Relaxed structures from a DFT study of N on O's site next to N on O's site in Al2O3 (R-3c)

They can include metastable forms, forms that only their symmetry keeps from distorting, and reference structures, such as a clean host or a free molecule. Many lattices were held, and may come from another functional. Learned potentials proposed many of the starting structures, and made any amorphous part.

A supercell with the defect (76 Al, 2 N and 112 O atoms, charge +2, net moment 2 μB), relaxed in HSE06:
190
Lattice="4.7596 10.9917 -4.3321 7.1393 -9.6178 -4.3321 -11.8989 -1.374 -4.3321" pbc="T T T"
Al 0.016 0.003 -11.096
Al 0.03 -2.765 -10.62
Al -2.369 1.393 -10.603
Al 2.386 1.377 -10.586
O -0.929 -4.108 -9.753
O 1.664 -2.87 -9.753
O -0.662 -1.264 -9.788
O -3.104 2.872 -9.764
O -0.923 4.113 -9.752
O -3.112 5.385 -9.751
O -3.116 -5.353 -9.739
O -3.123 -2.794 -9.681
O 4.036 -1.269 -9.733
O -3.302 0.004 -9.719
O 1.475 0.002 -9.745
O 6.221 -0.006 -9.744
O -0.723 1.257 -9.75
O 4.032 1.257 -9.741
O 1.652 2.855 -9.744
Al -2.255 -1.329 -9.027
Al -4.772 -5.483 -8.9
Al 0.002 -5.49 -8.916
Al 2.393 -1.386 -8.907
Al 7.137 -1.377 -8.894
Al 4.762 2.747 -8.913
Al -4.755 2.807 -8.925
Al 0.007 2.751 -8.917
Al -2.407 6.861 -8.884
Al -4.848 0.133 -8.505
Al -4.76 -8.23 -8.417
Al -2.393 -4.132 -8.43
Al 2.399 -4.132 -8.439
Al 0.055 0.006 -8.44
Al 4.757 0 -8.414
Al 9.519 0.003 -8.431
Al -2.376 4.139 -8.439
Al 2.379 4.107 -8.418
Al -4.761 8.242 -8.426
O -3.841 -9.611 -7.586
O -6.41 -8.352 -7.59
O -1.665 -8.351 -7.576
O 0.728 -6.765 -7.588
O -4.028 -6.74 -7.579
O -6.213 -5.484 -7.576
O -1.456 -5.489 -7.582
O 3.317 -5.519 -7.605
O 0.75 -4.254 -7.599
O -4.038 -4.191 -7.559
O 5.491 -4.226 -7.579
O -6.407 -2.628 -7.561
O -1.639 -2.641 -7.611
O 3.118 -2.643 -7.582
O 7.876 -2.619 -7.561
O 0.935 -1.386 -7.587
O 5.69 -1.359 -7.564
O 10.437 -1.367 -7.582
O -1.625 -0.156 -7.624
O -6.437 -0.089 -7.583
O 3.11 -0.115 -7.571
O 7.874 -0.102 -7.572
O 0.723 1.481 -7.566
O 5.491 1.486 -7.582
O 10.246 1.486 -7.58
O -4.028 1.555 -7.641
O 3.3 2.742 -7.578
O -6.223 2.752 -7.586
O -1.444 2.758 -7.603
O 8.068 2.751 -7.59
O -4.022 4.022 -7.584
O 0.729 4.001 -7.577
O 5.486 4.01 -7.596
O -6.412 5.606 -7.588
O -1.653 5.599 -7.57
O 3.108 5.6 -7.582
O -3.842 6.867 -7.579
O 0.923 6.854 -7.559
O -6.408 8.131 -7.601
O -4.037 9.729 -7.578
O -1.665 8.11 -7.54
N -3.974 -0.973 -7.077
Al -2.349 1.4 -6.861
Al 2.38 -6.877 -6.756
Al 7.141 1.385 -6.776
Al -7.143 -6.863 -6.749
Al -2.378 -6.866 -6.734
Al 0.104 -2.794 -6.749
Al 4.768 -2.742 -6.738
Al 9.531 -2.746 -6.75
Al -7.165 1.387 -6.738
Al 2.383 1.371 -6.732
Al -4.757 5.492 -6.749
Al -0.003 5.477 -6.726
Al 4.759 5.494 -6.743
Al -2.401 9.605 -6.719
Al -4.858 -2.839 -6.61
Al 0.002 -5.514 -6.26
Al -2.182 -1.615 -6.252
Al 2.402 -1.366 -6.254
Al -4.774 2.74 -6.27
Al 0 2.738 -6.264
Al -9.528 2.764 -6.254
Al 4.743 2.758 -6.271
Al 7.138 6.877 -6.266
Al 2.377 -9.629 -6.236
Al -4.755 -5.528 -6.248
Al 4.766 -5.479 -6.249
Al -7.196 -1.377 -6.243
Al 7.14 -1.357 -6.241
Al -2.376 6.861 -6.243
Al 2.373 6.862 -6.242
N -3.589 -0.293 -6.058
O 4.029 -9.728 -5.43
O 1.661 -8.135 -5.432
O 6.405 -8.134 -5.431
O -0.922 -6.875 -5.418
O 3.842 -6.88 -5.444
O -3.107 -5.62 -5.409
O 1.658 -5.611 -5.43
O 6.412 -5.6 -5.404
O -5.495 -4.059 -5.371
O -0.722 -4.006 -5.431
O 4.038 -4.006 -5.417
O -8.086 -2.763 -5.41
O -3.291 -2.797 -5.407
O 1.48 -2.756 -5.422
O 6.22 -2.733 -5.405
O -10.252 -1.481 -5.419
O -0.668 -1.505 -5.401
O 4.041 -1.478 -5.406
O -7.888 0.12 -5.409
O 1.647 0.109 -5.411
O 6.432 0.136 -5.367
O -1.018 1.296 -5.44
O -10.446 1.383 -5.411
O -5.705 1.359 -5.422
O 3.836 1.379 -5.412
O -3.111 2.528 -5.423
O -7.88 2.645 -5.414
O 1.632 2.625 -5.406
O 6.407 2.677 -5.448
O -5.483 4.223 -5.424
O -0.737 4.206 -5.415
O 4.024 4.236 -5.417
O -3.297 5.478 -5.419
O 1.45 5.489 -5.403
O 6.209 5.512 -5.426
O -0.727 6.745 -5.395
O 4.023 6.76 -5.417
O 1.643 8.361 -5.42
O 6.399 8.355 -5.428
O 3.827 9.625 -5.432
O -5.615 -1.576 -5.318
Al 4.762 -8.241 -4.58
Al 2.391 -4.131 -4.578
Al -9.533 0 -4.567
Al 0.009 -0.002 -4.563
Al 4.751 0.007 -4.561
Al -2.375 4.131 -4.58
Al 2.374 4.118 -4.57
Al 4.757 8.246 -4.59
Al -2.37 -4.162 -4.548
Al -4.925 -0.049 -4.522
Al 2.379 -6.866 -4.103
Al 0.013 -2.766 -4.075
Al 4.756 -2.742 -4.091
Al -7.179 1.393 -4.088
Al 2.373 1.376 -4.088
Al 0.005 5.504 -4.075
Al 4.749 5.498 -4.095
Al -4.783 -2.787 -4.02
Al -2.331 1.477 -4
O 3.111 -5.384 -3.262
O 0.925 -4.129 -3.257
O -1.653 -2.864 -3.258
O 3.105 -2.859 -3.253
O -4.04 -1.262 -3.285
O -1.515 -0.008 -3.316
O -4.018 1.221 -3.323
O 0.701 1.263 -3.26
O 0.713 -1.257 -3.246
O -6.249 0.009 -3.225
O 3.292 -0.002 -3.244
O -1.619 2.9 -3.237
O 3.091 2.863 -3.248
O 0.922 4.133 -3.237
O 3.106 5.386 -3.246
Al -2.387 -1.382 -2.413
Al 2.366 -1.384 -2.405
Al 0.023 2.762 -2.384
Al 0.007 0.001 -1.915
